Relaxed structures from a DFT study of these cases:
- a Ga dangling bond (backed by three N) with added F near the interface of Al2SiO5 on GaN(0001)
- a Ga dangling bond (backed by three N) near the interface of Al2SiO5 on GaN(0001)

They can include metastable forms and reference structures, such as a clean host or a free molecule. Learned potentials proposed many of the starting structures, and made any amorphous part.

A periodic cell (Al30FGa75H4N75O76Si15, charge -1), relaxed in HSE06:
276
Lattice="11.4785 0 0 -0.4415 11.47 0 0.5053 -0.5656 23.5528" pbc="T T T"
N 8.088 5.578 0.043
N 1.001 10.132 0.049
N 9.408 10.853 0.038
N 0.47 1.662 0.066
N 2.703 3.962 0.097
N 10.293 7.846 0.073
N 7.242 8.61 0.052
Ga 8.485 0.71 0.463
Ga 5.368 1.49 0.46
Ga 7.584 3.754 0.515
Ga 4.521 4.511 0.59
Ga 1.428 5.294 0.648
Ga 9.878 6.008 0.627
Ga 6.703 6.827 0.634
Ga 3.646 7.534 0.555
Ga 5.856 9.841 0.574
Ga 2.822 10.56 0.605
Ga 2.246 2.19 0.699
Ga 10.685 2.998 0.659
Ga 0.594 8.33 0.67
Ga 8.943 9.085 0.729
Ga -0.327 11.377 0.725
N 8.533 0.632 2.4
N 5.332 1.425 2.397
N 7.624 3.816 2.441
N 3.622 7.561 2.543
N 5.851 9.876 2.532
N 2.285 2.196 2.62
N 10.699 2.981 2.598
N 4.514 4.502 2.555
N 1.434 5.295 2.593
N 9.844 6.046 2.578
N 6.724 6.824 2.586
N 0.571 8.33 2.599
N 8.957 9.085 2.643
N 2.758 10.605 2.561
N -0.325 11.373 2.639
Ga 6.726 0.204 3.162
Ga 3.645 0.923 3.18
Ga 8.895 2.464 3.171
Ga 5.857 3.216 3.161
Ga 2.762 3.995 3.205
Ga 11.147 4.761 3.224
Ga 8.054 5.537 3.169
Ga 4.953 6.284 3.182
Ga 1.893 7.06 3.242
Ga 10.284 7.814 3.241
Ga 7.159 8.6 3.215
Ga 4.091 9.341 3.187
Ga 1.013 10.112 3.245
Ga 9.363 10.891 3.21
Ga 0.528 1.702 3.26
F 7.159 1.949 3.934
N 3.648 0.931 5.15
N 8.055 5.517 5.138
N 4.942 6.307 5.144
N 6.705 0.076 5.207
N 0.568 1.694 5.207
N 9.027 2.488 5.201
N 5.769 3.301 5.196
N 2.733 4 5.166
N 11.159 4.772 5.171
N 1.871 7.067 5.188
N 10.274 7.829 5.189
N 7.165 8.569 5.17
N 4.066 9.341 5.153
N 0.996 10.122 5.194
N 9.373 10.889 5.166
Ga 11.577 -0.085 5.825
Ga 8.48 0.696 5.784
Ga 5.42 1.456 5.769
Ga 2.337 2.209 5.808
Ga 10.739 2.988 5.821
Ga 7.603 3.718 5.758
Ga 4.485 4.541 5.807
Ga 1.433 5.28 5.8
Ga 9.818 6.032 5.775
Ga 6.715 6.781 5.768
Ga 3.64 7.572 5.802
Ga 0.559 8.345 5.829
Ga 8.926 9.102 5.792
Ga 5.826 9.818 5.826
Ga 2.768 10.626 5.816
N 5.389 1.459 7.737
N 7.608 3.731 7.731
N 9.835 6.037 7.726
N 6.708 6.79 7.728
N 11.573 -0.095 7.799
N 8.505 0.683 7.753
N 2.318 2.204 7.788
N 10.725 2.982 7.774
N 4.493 4.526 7.763
N 1.439 5.279 7.754
N 3.645 7.565 7.753
N 0.572 8.358 7.787
N 8.934 9.093 7.754
N 5.826 9.844 7.783
N 2.754 10.616 7.79
Ga 6.722 0.188 8.335
Ga 8.055 5.527 8.307
Ga 3.653 0.923 8.407
Ga 0.54 1.693 8.399
Ga 8.948 2.472 8.361
Ga 5.825 3.249 8.35
Ga 2.751 4.006 8.401
Ga 11.159 4.766 8.366
Ga 4.947 6.288 8.412
Ga 1.893 7.059 8.392
Ga 10.277 7.824 8.358
Ga 7.163 8.569 8.37
Ga 4.068 9.325 8.438
Ga 9.353 10.868 8.42
Ga 0.996 10.139 8.466
N 8.079 5.546 10.239
N 6.716 0.224 10.271
N 8.957 2.49 10.334
N 5.819 3.266 10.309
N 11.173 4.758 10.32
N 1.901 7.054 10.329
N 10.314 7.811 10.3
N 7.152 8.564 10.314
N 3.644 0.916 10.384
N 0.514 1.689 10.368
N 2.741 4.004 10.373
N 4.944 6.263 10.374
N 4.071 9.297 10.392
N 9.315 10.857 10.407
N 0.983 10.171 10.489
Ga 7.604 3.789 10.844
Ga 9.835 6.04 10.85
Ga 5.411 1.468 10.93
Ga 2.295 2.203 10.89
Ga 6.725 6.775 10.892
Ga 0.586 8.323 10.941
Ga 5.85 9.883 10.893
Ga 11.49 -0.064 11.044
Ga 8.444 0.717 10.951
Ga 10.707 3.005 10.969
Ga 4.505 4.504 11.036
Ga 1.438 5.302 10.96
Ga 8.918 9.018 11.001
Ga 3.642 7.523 11.118
Ga 2.819 10.595 11.111
H 9.044 8.654 12.487
O 5.999 10.326 12.612
O 7.579 3.829 12.697
O 9.799 5.674 12.698
O 6.854 6.406 12.681
O 8.344 1.087 12.827
O 5.457 1.822 12.796
O 2.239 2.092 12.754
O 0.96 8.184 12.755
O 11.087 0.38 12.902
O 11.111 3.159 12.883
O 4.165 4.163 12.914
O 1.189 5.457 12.863
O 3.564 7.081 12.897
O 3.294 10.463 12.884
Al 7.113 2.265 13.409
Al 0.618 1.778 13.511
Al 11.144 4.833 13.479
Al 8.2 5.428 13.494
Al 3.871 2.243 13.601
Al 2.155 6.653 13.79
Al 9.503 0.193 13.877
O 8.144 10.098 13.996
Si 6.459 10.075 14.093
Si 0.557 8.818 14.183
Al 6.371 7.041 14.282
Si 4.283 4.767 14.441
O 1.342 10.198 14.449
Si 2.872 10.806 14.379
O 10.502 8.891 14.475
O 8.143 7.039 14.612
O 5.965 8.645 14.63
O 3.458 0.904 14.654
O 5.562 5.605 14.837
Al 8.841 8.641 14.835
O 8.757 4.487 14.873
O 7.112 2.402 15.082
O 4.1 3.255 15.131
O 2.957 5.511 15.097
O 1.156 7.534 15.077
O 6.485 -0.29 15.16
O 0.782 1.708 15.185
O 11.201 5.243 15.257
O 9.717 0.757 15.458
O 3.562 10.285 15.833
Si 9.773 4.755 16.017
Al 0.109 6.75 16.435
O 8.627 9.252 16.4
Al 5.623 -0.372 16.646
Al 1.082 0.82 16.568
Si 6.678 2.435 16.577
Al 3.635 2.399 16.737
O 5.313 1.516 16.832
O 10.112 3.359 16.823
O 1.784 3.506 16.938
O 9.713 6.107 16.949
O 0.788 10.577 16.879
Al 9.494 1.362 17.006
Al 2.79 5.041 16.959
O 6.597 3.884 17.221
O 2.702 0.979 17.3
O 1.477 6.18 17.415
O 11.177 8.152 17.394
Al 2.671 10.636 17.384
O 7.781 1.609 17.527
Al 0.242 3.235 17.658
O 4.005 3.876 17.746
O 3.9 6.596 17.682
O 6.725 6.762 17.733
Si 8.159 9.701 17.82
O 6.549 10.135 17.762
O 11.318 1.386 17.861
Si 0.412 9.421 17.969
O 9.381 -0.282 18.224
Al 8.444 6.724 18.223
O 2.041 9.049 18.187
O 4.225 10.799 18.203
Si 5.33 6.884 18.513
Al 2.431 7.316 18.451
Al 5.555 4.073 18.599
O 8.464 8.436 18.792
O 11.326 4.106 19.098
Al 10.763 0.154 19.243
O 4.977 8.296 19.237
Al 5.45 10.045 19.207
O 11.258 10.2 19.196
O 8.853 5.305 19.261
Al 7.55 1.733 19.397
O 9.184 2.541 19.422
O 5.375 5.58 19.543
O 6.2 2.81 19.633
Si 9.792 4.082 19.633
O 7.099 0.083 19.976
O 2.078 6.95 20.051
O 10.701 0.904 20.887
O 5.353 10.004 21.06
O 1.743 -0.379 21.312
O 7.686 2.006 21.32
O 1.427 2.568 21.325
O 10.164 3.808 21.257
O 2.328 4.726 21.328
O 9.399 7.302 21.312
O 8.035 9.828 21.32
O 4.611 2.641 21.399
O 6.352 7.493 21.352
O 2.928 9.036 21.372
Al 9.456 2.147 21.527
Si 6.246 2.946 21.513
O 6.694 4.489 21.483
Al 5.664 5.876 21.524
O 0.304 6.029 21.486
Si 2.414 6.356 21.507
O 4.05 6.682 21.507
O 0.241 8.643 21.459
Si 6.757 10.78 21.47
Al 0.478 4.234 21.617
Al 4.607 8.436 21.564
Al 7.932 8.125 21.715
Al 0.837 0.99 21.768
Al 3.057 3.209 21.81
Si 1.524 9.588 21.833
Si 10.883 7.315 21.876
H 3.981 0.336 22.535
H 8.568 5.06 22.579
H 9.951 10.182 22.579
N 7.183 -0.346 23.225
N 9.481 1.934 23.407
N 6.32 2.693 23.389
N 2.323 6.522 23.381
N 4.072 0.353 23.549
N 11.697 4.171 23.534
N 5.48 5.717 23.535
N 4.635 8.741 23.507

A periodic cell (Al30FGa75H4N75O76Si15, charge +4, net moment 1 μB), relaxed in HSE06:
276
Lattice="11.4785 0 0 -0.4415 11.47 0 0.5053 -0.5656 23.5528" pbc="T T T"
N 3.609 0.915 0.026
N 8.082 5.551 0.017
N 10.319 7.839 0.041
N 1.033 10.128 0.024
N 9.419 10.852 0.037
N 0.494 1.661 0.055
N 2.711 3.958 0.079
Ga 8.485 0.685 0.398
Ga 7.547 3.737 0.428
N 4.968 6.277 0.365
Ga 5.404 1.459 0.474
Ga 3.597 7.595 0.54
Ga 5.906 9.828 0.541
Ga 10.735 3.012 0.584
Ga 4.482 4.44 0.645
Ga 1.457 5.307 0.605
Ga 9.89 6.007 0.566
Ga 6.779 6.847 0.626
Ga 0.605 8.336 0.647
Ga 2.834 10.573 0.592
Ga 2.274 2.183 0.663
Ga 8.961 9.069 0.676
Ga -0.302 11.363 0.671
N 8.482 0.652 2.43
N 5.417 1.427 2.472
N 7.585 3.755 2.468
N 9.823 6.045 2.532
N 3.628 7.571 2.539
N 5.871 9.865 2.513
N 2.321 2.186 2.595
N 10.711 2.977 2.619
N 4.508 4.479 2.604
N 1.456 5.299 2.562
N 6.75 6.807 2.588
N 0.574 8.326 2.583
N 8.958 9.094 2.607
N 2.772 10.613 2.553
N -0.331 11.352 2.6
Ga 8.897 2.457 2.772
Ga 6.721 0.167 3.132
Ga 5.835 3.206 3.137
Ga 11.168 4.822 3.126
Ga 3.665 0.912 3.186
Ga 0.582 1.647 3.166
Ga 2.744 3.986 3.197
Ga 8.062 5.522 3.153
Ga 4.958 6.288 3.16
Ga 1.899 7.066 3.224
Ga 10.285 7.819 3.204
Ga 7.177 8.592 3.193
Ga 4.098 9.343 3.166
Ga 1.024 10.1 3.225
Ga 9.374 10.88 3.179
F 8.869 2.432 4.972
N 6.712 0.171 5.106
N 3.642 0.919 5.149
N 0.567 1.655 5.136
N 5.817 3.21 5.108
N 11.15 4.801 5.094
N 8.062 5.516 5.127
N 4.956 6.285 5.127
N 7.17 8.6 5.149
N 4.069 9.346 5.13
N 9.381 10.888 5.146
N 2.719 3.976 5.158
N 1.876 7.064 5.168
N 10.276 7.814 5.161
N 0.989 10.118 5.178
Ga 10.82 3.011 5.423
Ga 11.588 -0.108 5.836
Ga 5.387 1.437 5.791
Ga 2.346 2.193 5.816
Ga 7.384 3.918 5.845
Ga 4.47 4.521 5.765
Ga 1.454 5.294 5.795
Ga 9.822 6.042 5.784
Ga 6.699 6.829 5.77
Ga 3.648 7.567 5.793
Ga 0.565 8.337 5.822
Ga 8.943 9.06 5.794
Ga 5.803 9.829 5.788
Ga 2.757 10.607 5.824
Ga 8.408 0.408 5.867
N 10.15 2.828 7.226
N 8.437 0.611 7.741
N 5.399 1.447 7.728
N 7.506 3.754 7.722
N 4.48 4.519 7.712
N 1.48 5.321 7.734
N 9.834 6.034 7.719
N 6.718 6.791 7.713
N 3.665 7.568 7.733
N 8.93 9.101 7.741
N 5.817 9.839 7.733
N 11.571 -0.098 7.794
N 2.373 2.187 7.778
N 0.564 8.348 7.772
N 2.749 10.603 7.787
N 11.124 3.092 7.984
Ga 6.655 0.131 8.39
Ga 3.68 0.891 8.434
Ga 8.628 2.38 8.417
Ga 5.731 3.244 8.402
Ga 2.749 4.011 8.416
Ga 8.055 5.55 8.35
Ga 4.948 6.282 8.41
Ga 1.928 7.097 8.407
Ga 10.269 7.848 8.382
Ga 7.155 8.574 8.383
Ga 4.07 9.314 8.447
Ga 0.741 1.535 8.529
Ga 11.253 5.01 8.488
Ga 1.001 10.101 8.49
Ga 9.364 10.852 8.466
N 8.072 5.542 10.249
N 6.71 0.217 10.289
N 8.938 2.483 10.296
N 5.803 3.257 10.321
N 1.888 7.059 10.327
N 10.296 7.812 10.305
N 7.14 8.567 10.315
N 3.643 0.91 10.389
N 0.531 1.663 10.415
N 2.731 4.006 10.367
N 11.171 4.79 10.364
N 4.934 6.257 10.356
N 4.071 9.296 10.389
N 9.312 10.862 10.406
N 0.972 10.159 10.487
Ga 2.317 2.212 10.942
Ga 7.581 3.799 10.884
Ga 9.81 6.059 10.914
Ga 6.707 6.776 10.911
Ga 5.837 9.871 10.948
Ga 8.438 0.694 11.001
Ga 5.404 1.455 10.976
Ga 10.709 3.005 10.96
Ga 1.454 5.314 11.019
Ga 0.571 8.316 10.975
Ga 8.903 9.022 11.023
Ga 11.484 -0.095 11.106
Ga 4.495 4.514 11.066
Ga 3.631 7.523 11.126
Ga 2.808 10.584 11.127
H 9.064 8.729 12.511
O 6.012 10.372 12.639
O 7.572 3.806 12.711
O 9.771 5.664 12.725
O 6.825 6.38 12.681
O 8.361 1.072 12.842
O 5.46 1.813 12.815
O 2.23 2.083 12.775
O 11.093 3.144 12.85
O 0.895 8.175 12.782
O 11.066 0.352 12.916
O 4.148 4.146 12.9
O 1.155 5.454 12.875
O 3.517 7.057 12.881
O 3.273 10.447 12.884
Al 7.12 2.244 13.436
Al 0.595 1.765 13.517
Al 11.118 4.81 13.501
Al 8.174 5.426 13.533
Al 3.866 2.227 13.62
Al 2.113 6.661 13.809
Al 9.49 0.147 13.926
Si 6.425 10.056 14.132
O 8.109 10.065 14.067
Si 0.502 8.82 14.218
Al 6.33 7.026 14.289
Si 4.244 4.758 14.429
O 1.29 10.21 14.431
Si 2.826 10.795 14.376
O 10.451 8.892 14.541
O 8.102 7.023 14.616
O 5.889 8.624 14.606
O 3.452 0.889 14.661
O 5.52 5.591 14.834
O 8.732 4.452 14.879
Al 8.796 8.613 14.921
O 7.137 2.318 15.107
O 4.068 3.249 15.124
O 2.899 5.484 15.057
O 1.115 7.539 15.102
O 6.455 -0.328 15.22
O 0.739 1.688 15.182
O 11.178 5.212 15.265
O 9.712 0.702 15.507
O 3.498 10.262 15.825
Si 9.749 4.724 16.023
Al 11.537 6.736 16.454
O 8.514 9.131 16.511
Al 5.498 -0.331 16.635
Al 0.98 0.77 16.559
Si 6.651 2.4 16.582
Al 3.521 2.372 16.7
O 5.26 1.518 16.848
O 10.073 3.348 16.856
O 1.733 3.465 16.887
Al 2.709 5.006 16.891
O 9.686 6.093 16.932
O 0.687 10.526 16.878
Al 9.451 1.321 17.044
O 6.547 3.868 17.18
O 2.618 0.935 17.27
O 1.434 6.15 17.416
Al 2.567 10.602 17.356
O 3.859 6.575 17.476
O 6.738 6.818 17.548
O 11.102 8.105 17.461
O 7.753 1.647 17.601
Al 11.69 3.215 17.66
O 3.91 3.846 17.724
O 11.272 1.373 17.887
Si 8.111 9.684 17.921
O 6.525 10.183 17.921
Si 0.344 9.387 18
O 9.368 -0.313 18.238
Al 8.438 6.757 18.161
Si 5.3 6.883 18.217
O 1.984 9.02 18.174
O 4.13 10.765 18.179
Al 2.435 7.3 18.379
Al 5.462 4.013 18.497
O 8.386 8.408 18.915
O 11.35 4.154 19.091
O 4.871 8.173 19.104
Al 5.275 9.867 19.109
O 11.234 10.185 19.241
Al 10.735 0.14 19.265
O 8.816 5.342 19.265
O 5.372 5.601 19.3
Al 7.569 1.93 19.442
O 9.226 2.605 19.466
Si 9.817 4.16 19.63
O 6.153 2.939 19.696
O 2.225 6.944 20.012
O 7.454 0.401 20.287
O 10.697 0.936 20.906
O 5.48 10.019 20.909
Al 5.582 6.022 20.991
O 1.761 -0.359 21.309
O 1.44 2.581 21.317
O 10.219 3.894 21.262
O 2.421 4.713 21.31
O 9.473 7.235 21.291
O 6.378 7.529 21.264
O 3.005 9.121 21.34
O 4.584 2.391 21.441
O 7.726 2.541 21.419
O 0.313 8.635 21.432
O 8.129 9.811 21.365
Si 6.868 10.786 21.445
Al 9.466 2.231 21.481
Al 0.538 4.233 21.549
O 0.458 6.06 21.48
Si 2.422 6.345 21.481
Si 6.125 3 21.554
O 4.091 6.718 21.593
Al 8.001 8.097 21.594
Al 4.643 8.504 21.599
Al 0.841 1.002 21.732
O 6.096 4.61 21.74
Al 3.094 3.165 21.778
Si 10.956 7.314 21.84
Si 1.572 9.611 21.795
H 4.071 0.377 22.559
H 8.594 5.044 22.552
H 9.928 10.196 22.573
N 7.207 -0.372 23.23
N 9.488 1.932 23.431
N 2.342 6.531 23.377
N 6.276 2.673 23.457
N 11.724 4.183 23.51
N 7.772 8.019 23.538
N 4.67 8.769 23.504
